Relaxed structures from a DFT study of N on O's site next to interstitial H in HfO2 (P21/c); at a 3-fold site of O

They can include metastable forms, forms that only their symmetry keeps from distorting, and reference structures, such as a clean host or a free molecule. Many lattices were held, and may come from another functional. Learned potentials proposed many of the starting structures, and made any amorphous part.

A supercell with the defect (1 H, 32 Hf, 1 N and 63 O atoms), relaxed in r2SCAN:
97
Lattice="1.7293 0 -10.4475 9.3624 0 5.2101 -5.1136 -10.3633 0.0068" pbc="T T T"
O -1.324 -8.625 -9.622
Hf 0.403 -2.374 -9.365
Hf -2.495 -10.145 -8.914
O -0.768 -6.034 -8.653
O 4.349 -0.856 -8.66
O 1.02 -9.016 -7.95
O 1.047 -3.84 -7.946
O 1.538 -6.502 -7.725
O 1.544 -1.335 -7.736
O -1.766 -9.511 -7.012
O 3.358 -4.325 -7.019
N 3.295 -9.616 -6.903
Hf 5.086 -5.402 -6.757
Hf 5.083 -0.209 -6.763
Hf -0.038 -5.388 -6.75
H 2.833 -10.338 -6.344
Hf 2.154 -7.948 -6.298
Hf 2.19 -2.803 -6.316
Hf 7.304 -2.826 -6.322
O 3.911 -6.923 -6.052
O -1.197 -6.917 -6.04
O 3.924 -1.732 -6.047
O 0.602 -9.102 -5.325
O 5.745 -9.115 -5.328
O 0.624 -3.92 -5.337
O 5.73 -3.926 -5.34
O 1.091 -6.415 -5.104
O 6.22 -6.435 -5.127
O 1.118 -1.249 -5.131
O 6.244 -1.24 -5.131
O -2.193 -8.623 -4.4
O 2.878 -8.571 -4.351
O 2.925 -3.435 -4.406
O 8.033 -3.444 -4.411
Hf -0.462 -7.553 -4.13
Hf 4.644 -7.561 -4.144
Hf -0.45 -2.38 -4.148
Hf 4.661 -2.368 -4.149
Hf -3.352 -10.15 -3.7
Hf 1.745 -10.132 -3.68
Hf 1.759 -4.958 -3.697
Hf 6.862 -4.968 -3.707
O 8.603 -0.834 -3.46
O -1.628 -6.038 -3.425
O 3.496 -6.02 -3.439
O 3.498 -0.845 -3.441
O 0.176 -9.021 -2.708
O 5.291 -9.026 -2.724
O 0.183 -3.853 -2.72
O 5.296 -3.841 -2.727
O 0.684 -6.52 -2.496
O 5.791 -6.52 -2.513
O 0.722 -1.362 -2.527
O 5.794 -1.334 -2.512
O -2.628 -9.515 -1.788
O 2.477 -9.524 -1.765
O 2.494 -4.334 -1.793
O 7.595 -4.331 -1.803
Hf -0.886 -5.402 -1.523
Hf 4.225 -5.402 -1.531
Hf 4.221 -0.217 -1.527
Hf 9.336 -0.217 -1.54
Hf 1.317 -7.986 -1.076
Hf 6.433 -7.988 -1.094
Hf 1.33 -2.819 -1.087
Hf 6.432 -2.807 -1.095
O -2.057 -6.921 -0.817
O 3.056 -6.924 -0.818
O 8.176 -1.753 -0.848
O 3.057 -1.74 -0.823
O -0.248 -9.11 -0.107
O 4.861 -9.108 -0.112
O -0.243 -3.933 -0.104
O 4.865 -3.932 -0.115
O 0.25 -6.438 0.112
O 5.363 -6.437 0.1
O 0.261 -1.262 0.103
O 5.362 -1.265 0.1
O 2.064 -3.45 0.816
O 7.175 -3.449 0.808
O 2.049 -8.611 0.859
Hf -1.324 -7.557 1.091
Hf 3.794 -7.555 1.086
Hf 3.792 -2.377 1.081
Hf 0.904 -10.155 1.522
Hf 0.889 -4.962 1.526
Hf 6.006 -4.967 1.516
O 2.624 -6.033 1.79
O 7.77 -0.85 1.755
O 4.43 -9.037 2.504
O 4.436 -3.855 2.497
O 4.927 -6.527 2.711
O 4.922 -1.352 2.709
O 6.737 -4.343 3.423
Hf 8.542 -0.236 3.681
Hf 5.575 -7.989 4.136
O 7.333 -1.777 4.374

A supercell with the defect (1 H, 32 Hf, 1 N and 63 O atoms), relaxed in HSE06:
97
Lattice="1.7293 0 -10.4475 9.3624 0 5.2101 -5.1136 -10.3633 0.0068" pbc="T T T"
O -1.312 -8.644 -9.642
Hf 0.398 -2.373 -9.365
Hf -2.491 -10.144 -8.915
O -0.78 -6.053 -8.632
O 4.337 -0.874 -8.641
O 1.03 -9.018 -7.959
O 1.059 -3.842 -7.954
O 1.527 -6.5 -7.716
O 1.533 -1.333 -7.729
O -1.754 -9.492 -7.031
O 3.37 -4.306 -7.038
N 3.302 -9.603 -6.92
Hf 5.082 -5.403 -6.757
Hf 5.079 -0.209 -6.763
Hf -0.042 -5.389 -6.749
H 2.839 -10.326 -6.364
Hf 2.157 -7.948 -6.296
Hf 2.195 -2.803 -6.316
Hf 7.309 -2.827 -6.322
O -1.21 -6.897 -6.019
O 3.899 -6.904 -6.031
O 3.913 -1.714 -6.028
O 0.612 -9.099 -5.332
O 5.756 -9.114 -5.337
O 0.636 -3.918 -5.346
O 5.741 -3.924 -5.349
O 1.08 -6.416 -5.095
O 6.208 -6.437 -5.118
O 1.107 -1.251 -5.124
O 6.233 -1.24 -5.122
O -2.181 -8.643 -4.42
O 2.888 -8.588 -4.367
O 2.938 -3.454 -4.426
O 8.045 -3.463 -4.431
Hf -0.467 -7.553 -4.13
Hf 4.639 -7.559 -4.142
Hf -0.454 -2.38 -4.15
Hf 4.657 -2.367 -4.149
Hf -3.347 -10.15 -3.7
Hf 1.749 -10.131 -3.679
Hf 1.764 -4.956 -3.697
Hf 6.866 -4.967 -3.707
O -1.641 -6.058 -3.404
O 3.484 -6.038 -3.419
O 3.486 -0.864 -3.422
O 8.592 -0.852 -3.441
O 0.187 -9.023 -2.715
O 5.302 -9.027 -2.732
O 0.194 -3.856 -2.728
O 5.308 -3.843 -2.736
O 0.672 -6.519 -2.487
O 5.78 -6.518 -2.504
O 0.713 -1.361 -2.52
O 5.783 -1.332 -2.504
O -2.616 -9.496 -1.807
O 2.488 -9.506 -1.781
O 2.507 -4.314 -1.812
O 7.608 -4.311 -1.823
Hf -0.891 -5.403 -1.522
Hf 4.221 -5.402 -1.53
Hf 4.217 -0.218 -1.527
Hf 9.332 -0.218 -1.54
Hf 1.321 -7.986 -1.075
Hf 6.438 -7.988 -1.093
Hf 1.335 -2.821 -1.087
Hf 6.437 -2.807 -1.095
O -2.07 -6.902 -0.796
O 3.044 -6.906 -0.798
O 3.044 -1.721 -0.802
O 8.165 -1.735 -0.83
O -0.237 -9.109 -0.115
O 4.873 -9.106 -0.12
O -0.232 -3.932 -0.113
O 4.877 -3.93 -0.123
O 0.238 -6.44 0.121
O 5.352 -6.439 0.109
O 0.25 -1.265 0.11
O 5.351 -1.268 0.108
O 2.058 -8.628 0.843
O 2.076 -3.47 0.797
O 7.188 -3.469 0.787
Hf -1.329 -7.556 1.092
Hf 3.79 -7.554 1.086
Hf 3.787 -2.376 1.082
Hf 0.908 -10.155 1.521
Hf 0.893 -4.962 1.526
Hf 6.01 -4.967 1.515
O 2.611 -6.052 1.809
O 7.759 -0.87 1.772
O 4.44 -9.042 2.495
O 4.447 -3.858 2.488
O 4.916 -6.526 2.719
O 4.912 -1.35 2.718
O 6.749 -4.324 3.403
Hf 8.539 -0.237 3.68
Hf 5.58 -7.99 4.136
O 7.32 -1.758 4.393

A supercell with the defect (1 H, 32 Hf, 1 N and 63 O atoms), relaxed in PBEsol:
97
Lattice="1.7293 0 -10.4475 9.3624 0 5.2101 -5.1136 -10.3633 0.0068" pbc="T T T"
O -1.322 -8.625 -9.624
Hf 0.404 -2.368 -9.364
Hf -2.497 -10.14 -8.915
O -0.77 -6.034 -8.65
O 4.347 -0.856 -8.659
O 1.02 -9.014 -7.949
O 1.048 -3.839 -7.944
O 1.538 -6.503 -7.728
O 1.543 -1.336 -7.738
O -1.763 -9.51 -7.014
O 3.36 -4.325 -7.021
N 3.293 -9.621 -6.903
Hf 5.087 -5.408 -6.757
Hf 5.087 -0.213 -6.763
Hf -0.035 -5.394 -6.749
Hf 2.152 -7.956 -6.3
Hf 2.188 -2.807 -6.316
Hf 7.302 -2.831 -6.322
H 7.95 -0.003 -6.348
O 3.909 -6.925 -6.052
O -1.2 -6.916 -6.038
O 3.923 -1.732 -6.046
O 0.602 -9.102 -5.323
O 5.744 -9.115 -5.328
O 0.625 -3.92 -5.336
O 5.73 -3.926 -5.339
O 1.091 -6.414 -5.105
O 6.219 -6.434 -5.128
O 1.118 -1.248 -5.133
O 6.245 -1.238 -5.133
O -2.191 -8.624 -4.402
O 2.88 -8.571 -4.354
O 2.929 -3.435 -4.408
O 8.036 -3.445 -4.414
Hf 4.646 -7.555 -4.143
Hf -0.459 -7.548 -4.13
Hf -0.447 -2.375 -4.148
Hf 4.664 -2.362 -4.148
Hf -3.354 -10.145 -3.7
Hf 1.743 -10.126 -3.681
Hf 1.757 -4.952 -3.698
Hf 6.859 -4.962 -3.707
O 8.6 -0.835 -3.456
O -1.631 -6.039 -3.422
O 3.494 -6.02 -3.438
O 3.496 -0.845 -3.439
O 0.177 -9.019 -2.705
O 5.292 -9.025 -2.723
O 0.183 -3.852 -2.718
O 5.297 -3.84 -2.726
O 0.684 -6.521 -2.498
O 5.791 -6.521 -2.515
O 0.722 -1.363 -2.53
O 5.793 -1.334 -2.514
O -2.626 -9.515 -1.79
O 2.48 -9.522 -1.768
O 2.496 -4.333 -1.795
O 7.598 -4.33 -1.805
Hf -0.884 -5.407 -1.522
Hf 4.228 -5.406 -1.53
Hf 4.223 -0.221 -1.526
Hf 9.338 -0.221 -1.54
Hf 1.315 -7.99 -1.076
Hf 6.431 -7.992 -1.094
Hf 1.328 -2.824 -1.087
Hf 6.43 -2.811 -1.095
O -2.06 -6.92 -0.815
O 3.053 -6.923 -0.816
O 8.174 -1.751 -0.845
O 3.054 -1.739 -0.821
O -0.249 -9.11 -0.105
O 4.862 -9.108 -0.11
O -0.244 -3.933 -0.103
O 4.866 -3.932 -0.113
O 0.249 -6.437 0.11
O 5.363 -6.436 0.099
O 0.26 -1.262 0.102
O 5.361 -1.264 0.099
O 2.066 -3.451 0.814
O 7.178 -3.449 0.805
O 2.05 -8.611 0.858
Hf -1.322 -7.551 1.092
Hf 3.796 -7.55 1.086
Hf 3.794 -2.372 1.082
Hf 0.902 -10.15 1.522
Hf 0.887 -4.957 1.526
Hf 6.004 -4.962 1.515
O 2.621 -6.033 1.791
O 7.768 -0.849 1.756
O 4.43 -9.037 2.505
O 4.436 -3.855 2.498
O 4.927 -6.528 2.709
O 4.922 -1.353 2.708
O 6.74 -4.341 3.42
Hf 8.544 -0.238 3.681
Hf 5.573 -7.993 4.136
O 7.328 -1.772 4.378

A supercell with the defect (1 H, 32 Hf, 1 N and 63 O atoms), relaxed in RPBE:
97
Lattice="1.7293 0 -10.4475 9.3624 0 5.2101 -5.1136 -10.3633 0.0068" pbc="T T T"
O -1.349 -8.586 -9.585
Hf 0.405 -2.373 -9.366
Hf -2.498 -10.144 -8.914
O -0.744 -5.995 -8.69
O 4.374 -0.817 -8.697
O 1.008 -9.01 -7.938
O 1.032 -3.835 -7.935
O 1.554 -6.507 -7.738
O 1.558 -1.34 -7.747
O -1.789 -9.549 -6.975
O 3.333 -4.364 -6.981
N 3.274 -9.65 -6.868
Hf -0.033 -5.389 -6.751
Hf 5.089 -5.403 -6.759
Hf 5.087 -0.209 -6.764
Hf 2.153 -7.952 -6.3
Hf 2.187 -2.803 -6.315
Hf 7.301 -2.828 -6.321
H 7.928 -0.02 -6.321
O -1.172 -6.955 -6.077
O 3.937 -6.966 -6.093
O 3.949 -1.771 -6.084
O 0.588 -9.108 -5.314
O 5.729 -9.117 -5.319
O 0.609 -3.924 -5.327
O 5.715 -3.93 -5.33
O 1.107 -6.41 -5.116
O 6.235 -6.43 -5.138
O 1.133 -1.244 -5.141
O 6.261 -1.236 -5.141
O -2.217 -8.584 -4.363
O 2.902 -3.397 -4.37
O 8.009 -3.406 -4.375
O 2.855 -8.534 -4.316
Hf -0.457 -7.553 -4.132
Hf 4.647 -7.562 -4.146
Hf -0.447 -2.379 -4.148
Hf 4.665 -2.368 -4.149
Hf -3.355 -10.149 -3.699
Hf 1.742 -10.13 -3.679
Hf 1.756 -4.957 -3.697
Hf 6.858 -4.967 -3.706
O -1.603 -5.998 -3.463
O 3.522 -5.98 -3.479
O 3.522 -0.806 -3.478
O 8.626 -0.797 -3.495
O 0.161 -9.015 -2.696
O 5.277 -9.021 -2.714
O 0.168 -3.847 -2.709
O 5.281 -3.835 -2.717
O 0.7 -6.524 -2.508
O 5.806 -6.526 -2.525
O 0.735 -1.366 -2.538
O 5.809 -1.338 -2.523
O -2.653 -9.553 -1.751
O 2.47 -4.372 -1.757
O 7.57 -4.369 -1.766
O 2.454 -9.56 -1.73
Hf -0.882 -5.402 -1.524
Hf 4.229 -5.402 -1.533
Hf 4.225 -0.216 -1.527
Hf 9.339 -0.216 -1.541
Hf 1.314 -7.986 -1.075
Hf 6.431 -7.988 -1.093
Hf 1.326 -2.819 -1.086
Hf 6.43 -2.805 -1.094
O -2.032 -6.96 -0.855
O 3.079 -6.961 -0.855
O 3.081 -1.778 -0.86
O 8.2 -1.789 -0.884
O -0.263 -9.114 -0.094
O 4.847 -9.112 -0.102
O -0.259 -3.937 -0.094
O 4.851 -3.936 -0.105
O 0.265 -6.432 0.101
O 5.378 -6.432 0.089
O 0.276 -1.257 0.093
O 5.377 -1.258 0.091
O 7.15 -3.408 0.845
O 2.023 -8.572 0.897
O 2.039 -3.411 0.853
Hf -1.32 -7.555 1.089
Hf 3.797 -7.555 1.084
Hf 3.796 -2.376 1.079
Hf 0.902 -10.154 1.526
Hf 0.886 -4.962 1.527
Hf 6.002 -4.967 1.516
O 7.794 -0.807 1.718
O 2.648 -5.994 1.752
O 4.416 -9.03 2.513
O 4.42 -3.851 2.507
O 4.943 -6.531 2.699
O 4.937 -1.359 2.698
O 6.712 -4.382 3.459
Hf 8.542 -0.232 3.68
Hf 5.572 -7.988 4.136
O 7.357 -1.814 4.337
